Relaxed structures: R-3m RbErO2(10-14) on P41212 SiO2(100)

4 cells of RbErO2(10-14) on 3 of SiO2(100), with [1-210] along [001]; the film is strained by +0.1% and −2.0% in the plane and +1.1% along its normal. The learned potential PET-MAD placed the film on the substrate, for up to three pairs of terminations. DFT then relaxed up to 6 Å on each side of the interface, with the rest of the substrate held and the rest of the film rigid, and the same atoms of each slab alone.

The interface (32 Er, 160 O, 32 Rb and 48 Si atoms), relaxed in r2SCAN+rVV10:
272
Lattice="0 6.8552 0 -14.861 0 0 0 0 53.76" pbc="T T F"
O -13.724 3.572 7.086
O -8.771 3.572 7.086
O -3.817 3.572 7.086
O -11.822 5.474 7.645
O -6.868 5.474 7.645
O -1.915 5.474 7.645
O -14.232 6.293 7.565
O -9.278 6.293 7.565
O -4.325 6.293 7.565
Si -13.369 4.84 7.848
Si -8.415 4.84 7.848
Si -3.462 4.84 7.848
Si -10.774 6.593 7.89
Si -5.82 6.593 7.89
Si -0.867 6.593 7.89
O -11.195 1.179 8.356
O -6.242 1.179 8.356
O -1.288 1.179 8.356
O -13.518 4.765 9.505
O -8.565 4.765 9.505
O -3.611 4.765 9.505
Si -11.424 1.758 9.881
Si -6.471 1.758 9.881
Si -1.517 1.758 9.881
O -12.955 2.177 10.078
O -8.001 2.177 10.078
O -3.048 2.177 10.078
O -10.469 3.012 10.165
O -5.515 3.012 10.165
O -0.561 3.012 10.165
Si -13.883 3.47 10.387
Si -8.929 3.47 10.387
Si -3.976 3.47 10.387
O -11.065 0.462 10.79
O -6.112 0.462 10.79
O -1.158 0.462 10.79
O -13.687 3.877 11.937
O -8.733 3.877 11.937
O -3.779 3.877 11.937
Si -10.872 0 12.332
Si -5.918 0 12.332
Si -0.964 0 12.332
O -14.292 6.405 12.543
O -9.338 6.405 12.543
O -4.385 6.405 12.543
O -11.815 5.591 12.671
O -6.862 5.591 12.671
O -1.908 5.591 12.671
Si -13.348 5.141 12.881
Si -8.395 5.141 12.881
Si -3.441 5.141 12.881
O -11.21 1.264 13.276
O -6.256 1.264 13.276
O -1.302 1.264 13.276
O -13.559 4.691 14.414
O -8.605 4.691 14.414
O -3.651 4.691 14.414
Si -11.42 1.714 14.809
Si -6.466 1.714 14.809
Si -1.513 1.714 14.809
O -12.953 2.164 15.019
O -7.999 2.164 15.019
O -3.046 2.164 15.019
O -10.476 2.978 15.147
O -5.523 2.978 15.147
O -0.569 2.978 15.147
Si -13.897 3.428 15.357
Si -8.943 3.428 15.357
Si -3.989 3.428 15.357
O -11.082 0.45 15.753
O -6.128 0.45 15.753
O -1.174 0.45 15.753
O -13.687 3.877 16.891
O -8.733 3.877 16.891
O -3.779 3.877 16.891
Si -10.872 0 17.286
Si -5.918 0 17.286
Si -0.964 0 17.286
O -14.292 6.405 17.496
O -9.338 6.405 17.496
O -4.385 6.405 17.496
O -11.815 5.591 17.624
O -6.862 5.591 17.624
O -1.908 5.591 17.624
Si -13.348 5.141 17.834
Si -8.395 5.141 17.834
Si -3.441 5.141 17.834
O -11.21 1.264 18.23
O -6.256 1.264 18.23
O -1.302 1.264 18.23
O -13.559 4.691 19.368
O -8.605 4.691 19.368
O -3.651 4.691 19.368
Si -11.42 1.714 19.763
Si -6.466 1.714 19.763
Si -1.513 1.714 19.763
O -12.953 2.164 19.973
O -7.999 2.164 19.973
O -3.046 2.164 19.973
O -10.476 2.978 20.101
O -5.523 2.978 20.101
O -0.569 2.978 20.101
Si -13.897 3.428 20.311
Si -8.943 3.428 20.311
Si -3.989 3.428 20.311
O -6.08 0.28 20.418
O -11.13 0.487 20.802
O -1.012 0.554 20.761
O -13.637 3.868 21.836
O -8.681 3.916 21.833
O -3.995 3.826 21.891
Si -5.855 0.03 21.983
O -1.862 5.284 21.957
Si -0.843 6.543 22.07
O -4.248 6.665 22.201
Si -10.841 0.016 22.34
O -9.294 6.405 22.439
O -6.734 5.634 22.472
O -6.277 1.45 22.579
O -14.224 6.322 22.552
O -11.776 5.577 22.745
Si -8.278 5.185 22.759
Si -13.277 5.019 22.901
Si -3.042 5.932 22.913
O -11.159 1.225 23.347
O -1.835 0.267 23.358
Si -4.051 3.543 23.493
O -2.967 2.434 23.812
O -3.495 4.977 24.112
Si -6.338 1.837 24.167
O -0.351 2.275 24.219
O -5.482 3.288 24.157
O -8.31 4.788 24.323
O -7.905 2.176 24.388
O -13.692 4.467 24.361
Si -1.791 1.593 24.514
O -10.308 3.249 24.835
Si -11.148 1.836 24.873
O -5.625 0.778 25.049
Si -8.698 3.394 25.101
O -12.727 2.214 25.192
Si -14.116 3.065 25.173
O -2.104 1.037 25.918
O -10.559 0.908 26.002
Rb -5.863 5.313 26.155
O -14.687 3.336 26.642
O -8.226 3.436 26.629
Rb -12.23 5.331 26.741
Rb -4.655 1.488 27.431
O -7.656 6.61 27.756
Er -9.147 1.315 27.859
O -14.689 6.529 27.869
Er -1.31 1.256 28.005
Rb -12.525 1.568 27.97
Er -1.293 4.91 28.078
Er -9.007 4.952 28.155
O -2.519 3.106 28.315
O -10.356 3.187 28.406
O -2.685 6.509 28.364
O -10.423 6.516 28.453
O -8.782 1.441 30.118
O -1.224 4.826 30.229
O -1.239 1.4 30.253
O -8.702 4.839 30.261
Rb -6.402 6.581 30.255
Rb -6.351 3.141 30.471
Rb -13.814 6.524 30.501
Er -10.207 3.131 30.597
Er -2.721 3.116 30.556
Rb -13.791 3.18 30.605
Er -2.761 6.55 30.613
Er -10.222 6.589 30.656
O -11.653 1.43 30.921
O -4.171 1.42 30.865
O -4.158 4.827 30.909
O -11.62 4.856 30.959
O -10.152 3.155 32.872
O -2.721 3.155 32.872
O -10.152 6.583 32.872
O -2.721 6.583 32.872
Er -11.642 1.407 33.155
Rb -7.929 1.405 33.157
Er -4.212 1.407 33.155
Rb -0.498 1.405 33.157
Er -11.642 4.835 33.155
Rb -7.929 4.832 33.157
Er -4.212 4.835 33.155
Rb -0.498 4.832 33.157
O -13.137 3.084 33.44
O -5.706 3.084 33.44
O -13.137 6.511 33.44
O -5.706 6.511 33.44
O -11.669 1.441 35.43
O -4.238 1.441 35.43
O -11.669 4.869 35.43
O -4.238 4.869 35.43
Er -13.159 3.121 35.713
Rb -9.446 3.118 35.715
Er -5.729 3.121 35.713
Rb -2.015 3.118 35.715
Er -13.159 6.548 35.713
Rb -9.446 6.546 35.715
Er -5.729 6.548 35.713
Rb -2.015 6.546 35.715
O -14.654 1.37 35.997
O -7.223 1.37 35.997
O -14.654 4.798 35.997
O -7.223 4.798 35.997
O -13.186 3.155 37.988
O -5.755 3.155 37.988
O -13.186 6.583 37.988
O -5.755 6.583 37.988
Er -14.676 1.407 38.271
Rb -10.963 1.405 38.273
Er -7.246 1.407 38.271
Rb -3.532 1.405 38.273
Er -14.676 4.835 38.271
Rb -10.963 4.832 38.273
Er -7.246 4.835 38.271
Rb -3.532 4.832 38.273
O -8.74 3.084 38.555
O -1.31 3.084 38.555
O -8.74 6.511 38.555
O -1.31 6.511 38.555
O -14.702 1.441 40.546
O -7.272 1.441 40.546
O -14.702 4.869 40.546
O -7.272 4.869 40.546
Rb -12.48 3.118 40.831
Er -8.763 3.121 40.829
Rb -5.049 3.118 40.831
Er -1.332 3.121 40.829
Rb -12.48 6.546 40.831
Er -8.763 6.548 40.829
Rb -5.049 6.546 40.831
Er -1.332 6.548 40.829
O -10.257 1.37 41.113
O -2.826 1.37 41.113
O -10.257 4.798 41.113
O -2.826 4.798 41.113
O -8.783 3.104 43.129
O -1.353 3.104 43.129
O -8.783 6.531 43.129
O -1.353 6.531 43.129
Rb -14.038 1.394 43.475
Er -10.218 1.392 43.453
Rb -6.607 1.394 43.475
Er -2.787 1.392 43.453
Rb -14.038 4.822 43.475
Er -10.218 4.819 43.453
Rb -6.607 4.822 43.475
Er -2.787 4.819 43.453
O -11.747 3.105 43.702
O -4.316 3.105 43.702
O -11.747 6.532 43.702
O -4.316 6.532 43.702
O -10.321 1.394 45.748
O -2.89 1.394 45.748
O -10.321 4.822 45.748
O -2.89 4.822 45.748
Er -11.879 3.104 45.878
Er -4.448 3.104 45.878
Er -11.879 6.532 45.878
Er -4.448 6.532 45.878
O -13.266 1.395 46.169
O -5.835 1.395 46.169
O -13.266 4.822 46.169
O -5.835 4.822 46.169
Rb -8.116 3.107 46.517
Rb -0.685 3.107 46.517
Rb -8.116 6.535 46.517
Rb -0.685 6.535 46.517

The strained slab of R-3m RbErO2(10-14) alone (32 Er, 64 O and 32 Rb atoms), relaxed in r2SCAN+rVV10:
128
Lattice="0 6.8552 0 -14.861 0 0 0 0 33.6" pbc="T T F"
Rb -12.237 1.46 7.455
Rb -4.806 1.46 7.455
Rb -12.237 4.887 7.455
Rb -4.806 4.887 7.455
O -14.563 3.174 7.736
O -7.132 3.174 7.736
O -14.563 6.601 7.736
O -7.132 6.601 7.736
Er -8.494 1.46 8.027
Er -1.064 1.46 8.027
Er -8.494 4.887 8.027
Er -1.064 4.887 8.027
O -10.019 3.174 8.136
O -2.588 3.174 8.136
O -10.019 6.602 8.136
O -2.588 6.602 8.136
O -8.625 1.46 10.157
O -1.194 1.46 10.157
O -8.625 4.888 10.157
O -1.194 4.888 10.157
Rb -13.748 3.171 10.397
Er -10.131 3.174 10.402
Rb -6.317 3.171 10.397
Er -2.701 3.174 10.402
Rb -13.748 6.598 10.397
Er -10.131 6.601 10.402
Rb -6.317 6.598 10.397
Er -2.701 6.601 10.402
O -11.551 1.459 10.692
O -4.121 1.459 10.692
O -11.551 4.887 10.692
O -4.121 4.887 10.692
O -10.096 3.194 12.68
O -2.666 3.194 12.68
O -10.096 6.622 12.68
O -2.666 6.622 12.68
Er -11.587 1.446 12.963
Rb -7.873 1.443 12.965
Er -4.156 1.446 12.963
Rb -0.443 1.443 12.965
Er -11.587 4.873 12.963
Rb -7.873 4.871 12.965
Er -4.156 4.873 12.963
Rb -0.443 4.871 12.965
O -13.081 3.123 13.247
O -5.651 3.123 13.247
O -13.081 6.55 13.247
O -5.651 6.55 13.247
O -11.613 1.48 15.238
O -4.183 1.48 15.238
O -11.613 4.908 15.238
O -4.183 4.908 15.238
Er -13.104 3.159 15.521
Rb -9.39 3.157 15.523
Er -5.673 3.159 15.521
Rb -1.96 3.157 15.523
Er -13.104 6.587 15.521
Rb -9.39 6.585 15.523
Er -5.673 6.587 15.521
Rb -1.96 6.585 15.523
O -14.598 1.409 15.805
O -7.168 1.409 15.805
O -14.598 4.836 15.805
O -7.168 4.836 15.805
O -13.13 3.194 17.796
O -5.7 3.194 17.796
O -13.13 6.622 17.796
O -5.7 6.622 17.796
Er -14.621 1.446 18.079
Rb -10.907 1.443 18.081
Er -7.19 1.446 18.079
Rb -3.477 1.443 18.081
Er -14.621 4.873 18.079
Rb -10.907 4.871 18.081
Er -7.19 4.873 18.079
Rb -3.477 4.871 18.081
O -8.684 3.123 18.363
O -1.254 3.123 18.363
O -8.684 6.55 18.363
O -1.254 6.55 18.363
O -14.647 1.48 20.354
O -7.217 1.48 20.354
O -14.647 4.908 20.354
O -7.217 4.908 20.354
Rb -12.424 3.157 20.639
Er -8.707 3.159 20.637
Rb -4.994 3.157 20.639
Er -1.277 3.159 20.637
Rb -12.424 6.585 20.639
Er -8.707 6.587 20.637
Rb -4.994 6.585 20.639
Er -1.277 6.587 20.637
O -10.201 1.409 20.921
O -2.771 1.409 20.921
O -10.201 4.836 20.921
O -2.771 4.836 20.921
O -8.728 3.143 22.937
O -1.297 3.143 22.937
O -8.728 6.57 22.937
O -1.297 6.57 22.937
Rb -13.982 1.433 23.283
Er -10.162 1.43 23.261
Rb -6.552 1.433 23.283
Er -2.732 1.43 23.261
Rb -13.982 4.861 23.283
Er -10.162 4.858 23.261
Rb -6.552 4.861 23.283
Er -2.732 4.858 23.261
O -11.692 3.144 23.509
O -4.261 3.144 23.509
O -11.692 6.571 23.509
O -4.261 6.571 23.509
O -10.265 1.433 25.556
O -2.835 1.433 25.556
O -10.265 4.861 25.556
O -2.835 4.861 25.556
Er -11.823 3.143 25.686
Er -4.393 3.143 25.686
Er -11.823 6.571 25.686
Er -4.393 6.571 25.686
O -13.211 1.433 25.977
O -5.78 1.433 25.977
O -13.211 4.861 25.977
O -5.78 4.861 25.977
Rb -8.06 3.146 26.324
Rb -0.63 3.146 26.324
Rb -8.06 6.573 26.324
Rb -0.63 6.573 26.324

The interface (32 Er, 160 O, 32 Rb and 48 Si atoms), relaxed in r2SCAN+rVV10:
272
Lattice="0 6.8552 0 -14.861 0 0 0 0 56" pbc="T T F"
O -11.185 0.324 7.003
O -6.232 0.324 7.003
O -1.278 0.324 7.003
Si -10.905 0.175 8.48
Si -5.951 0.175 8.48
Si -0.997 0.175 8.48
O -14.288 6.581 8.95
O -9.335 6.581 8.95
O -4.381 6.581 8.95
O -11.733 5.717 9.263
O -6.78 5.717 9.263
O -1.826 5.717 9.263
O -11.212 1.395 9.55
O -6.258 1.395 9.55
O -1.304 1.395 9.55
Si -13.257 5.606 9.555
Si -8.303 5.606 9.555
Si -3.35 5.606 9.555
O -13.701 4.533 10.603
O -8.747 4.533 10.603
O -3.793 4.533 10.603
Si -11.48 1.703 11.088
Si -6.527 1.703 11.088
Si -1.573 1.703 11.088
O -13.046 2.079 11.323
O -8.092 2.079 11.323
O -3.138 2.079 11.323
O -10.587 2.967 11.569
O -5.633 2.967 11.569
O -0.68 2.967 11.569
Si -13.985 3.332 11.68
Si -9.031 3.332 11.68
Si -4.078 3.332 11.68
O -11.117 0.414 12.002
O -6.164 0.414 12.002
O -1.21 0.414 12.002
O -13.687 3.877 13.153
O -8.733 3.877 13.153
O -3.779 3.877 13.153
Si -10.872 0 13.549
Si -5.918 0 13.549
Si -0.964 0 13.549
O -14.292 6.405 13.759
O -9.338 6.405 13.759
O -4.385 6.405 13.759
O -11.815 5.591 13.887
O -6.862 5.591 13.887
O -1.908 5.591 13.887
Si -13.348 5.141 14.097
Si -8.395 5.141 14.097
Si -3.441 5.141 14.097
O -11.21 1.264 14.492
O -6.256 1.264 14.492
O -1.302 1.264 14.492
O -13.559 4.691 15.63
O -8.605 4.691 15.63
O -3.651 4.691 15.63
Si -11.42 1.714 16.026
Si -6.466 1.714 16.026
Si -1.513 1.714 16.026
O -12.953 2.164 16.236
O -7.999 2.164 16.236
O -3.046 2.164 16.236
O -10.476 2.978 16.364
O -5.523 2.978 16.364
O -0.569 2.978 16.364
Si -13.897 3.428 16.574
Si -8.943 3.428 16.574
Si -3.989 3.428 16.574
O -11.082 0.45 16.969
O -6.128 0.45 16.969
O -1.174 0.45 16.969
O -13.687 3.877 18.107
O -8.733 3.877 18.107
O -3.779 3.877 18.107
Si -10.872 0 18.502
Si -5.918 0 18.502
Si -0.964 0 18.502
O -14.292 6.405 18.712
O -9.338 6.405 18.712
O -4.385 6.405 18.712
O -11.815 5.591 18.841
O -6.862 5.591 18.841
O -1.908 5.591 18.841
Si -13.348 5.141 19.051
Si -8.395 5.141 19.051
Si -3.441 5.141 19.051
O -11.21 1.264 19.446
O -6.256 1.264 19.446
O -1.302 1.264 19.446
O -13.559 4.691 20.584
O -8.605 4.691 20.584
O -3.651 4.691 20.584
Si -11.42 1.714 20.979
Si -6.466 1.714 20.979
Si -1.513 1.714 20.979
O -12.953 2.164 21.189
O -7.999 2.164 21.189
O -3.046 2.164 21.189
O -10.476 2.978 21.317
O -5.523 2.978 21.317
O -0.569 2.978 21.317
Si -13.897 3.428 21.527
Si -8.943 3.428 21.527
Si -3.989 3.428 21.527
O -1.245 0.444 21.927
O -11.011 0.488 21.932
O -6.142 0.468 21.957
O -13.7 3.766 23.079
O -3.779 3.847 23.073
O -8.666 3.904 23.054
O -14.172 6.287 23.326
Si -0.847 6.686 23.354
O -11.689 5.409 23.501
Si -10.875 6.808 23.458
Si -5.868 6.817 23.455
O -4.324 6.389 23.582
O -1.852 5.487 23.743
O -9.311 6.435 23.719
Si -13.216 5.086 23.878
O -6.84 5.618 23.88
Si -3.411 5.123 24.004
Si -8.406 5.146 24.071
O -11.467 1.013 24.492
O -1.016 0.988 24.492
O -6.052 1.243 24.473
Si -1.509 2.188 25.345
O -13.422 4.919 25.438
O -3.685 4.751 25.539
Si -6.495 2.184 25.642
O -3.056 2.231 25.597
O -8.549 4.664 25.594
O -0.579 3.326 25.781
O -10.512 2.981 25.865
Si -11.559 1.704 26.026
O -7.988 2.206 26.04
O -13.068 2.37 26.06
O -5.406 3 26.405
Si -3.776 3.453 26.542
Si -13.895 3.726 26.457
Si -9.123 3.434 26.554
O -3.186 3.521 27.946
O -14.098 4.206 27.893
O -9.03 3.601 28.086
Rb -13.907 6.484 29.431
Rb -6.562 3.333 29.752
O -11.507 1.611 30.05
Rb -6.533 6.729 29.956
O -4.248 1.568 30.187
Rb -13.924 3.131 30.206
Er -10.102 3.346 30.229
O -11.516 5.028 30.178
Er -2.863 3.323 30.299
O -4.271 5.053 30.282
Er -10.195 6.739 30.446
Er -2.859 6.726 30.495
O -8.672 1.563 30.603
O -1.39 1.571 30.566
O -1.388 5.032 30.603
O -8.674 5.093 30.64
O -10.122 3.305 32.494
O -2.724 3.298 32.557
O -2.742 6.738 32.623
O -10.169 6.752 32.587
Rb -12.449 1.577 32.769
Er -8.668 1.612 32.847
Rb -5.047 1.619 32.822
Er -1.258 1.598 32.848
Rb -12.453 5.012 32.778
Er -1.252 5.005 32.846
Er -8.674 5.014 32.858
Rb -5.039 5.002 32.871
O -14.676 3.299 33.148
O -7.245 3.312 33.166
O -14.68 6.733 33.16
O -7.241 6.738 33.16
O -8.707 1.572 35.128
O -1.277 1.572 35.128
O -8.707 5 35.128
O -1.277 5 35.128
Er -14.647 3.32 35.411
Rb -10.93 3.323 35.413
Er -7.217 3.32 35.411
Rb -3.5 3.323 35.413
Er -14.647 6.748 35.411
Er -7.217 6.748 35.411
Rb -10.93 6.75 35.413
Rb -3.5 6.75 35.413
O -13.153 1.643 35.696
O -5.722 1.643 35.696
O -13.153 5.071 35.696
O -5.722 5.071 35.696
O -14.621 3.286 37.686
O -7.19 3.286 37.686
O -14.621 6.713 37.686
O -7.19 6.713 37.686
Er -13.13 1.606 37.969
Rb -9.413 1.609 37.971
Er -5.7 1.606 37.969
Rb -1.983 1.609 37.971
Er -13.13 5.034 37.969
Rb -9.413 5.036 37.971
Er -5.7 5.034 37.969
Rb -1.983 5.036 37.971
O -11.636 3.357 38.254
O -4.205 3.357 38.254
O -11.636 6.785 38.254
O -4.205 6.785 38.254
O -13.104 1.572 40.244
O -5.673 1.572 40.244
O -13.104 5 40.244
O -5.673 5 40.244
Er -11.613 3.32 40.527
Rb -7.896 3.323 40.529
Er -4.183 3.32 40.527
Rb -0.466 3.323 40.529
Er -11.613 6.748 40.527
Er -4.183 6.748 40.527
Rb -7.896 6.75 40.529
Rb -0.466 6.75 40.529
O -10.119 1.643 40.812
O -2.689 1.643 40.812
O -10.119 5.071 40.812
O -2.689 5.071 40.812
O -11.587 3.286 42.802
O -4.157 3.286 42.802
O -11.587 6.713 42.802
O -4.157 6.713 42.802
Rb -13.81 1.609 43.087
Er -10.096 1.606 43.085
Rb -6.379 1.609 43.087
Er -2.666 1.606 43.085
Rb -13.81 5.036 43.087
Er -10.096 5.034 43.085
Rb -6.379 5.036 43.087
Er -2.666 5.034 43.085
O -8.602 3.357 43.37
O -1.172 3.357 43.37
O -8.602 6.785 43.37
O -1.172 6.785 43.37
O -10.076 1.623 45.385
O -2.645 1.623 45.385
O -10.076 5.051 45.385
O -2.645 5.051 45.385
Rb -12.252 3.333 45.732
Er -8.642 3.336 45.709
Rb -4.821 3.333 45.732
Er -1.211 3.336 45.709
Rb -12.252 6.76 45.732
Er -8.642 6.763 45.709
Rb -4.821 6.76 45.732
Er -1.211 6.763 45.709
O -14.543 1.622 45.958
O -7.112 1.622 45.958
O -14.543 5.05 45.958
O -7.112 5.05 45.958
O -8.538 3.333 48.005
O -1.108 3.333 48.005
O -8.538 6.76 48.005
O -1.108 6.76 48.005
Er -14.411 1.623 48.134
Er -6.98 1.623 48.134
Er -14.411 5.051 48.134
Er -6.98 5.051 48.134
O -13.024 3.333 48.426
O -5.593 3.333 48.426
O -13.024 6.76 48.426
O -5.593 6.76 48.426
Rb -10.743 1.62 48.773
Rb -3.313 1.62 48.773
Rb -10.743 5.048 48.773
Rb -3.313 5.048 48.773
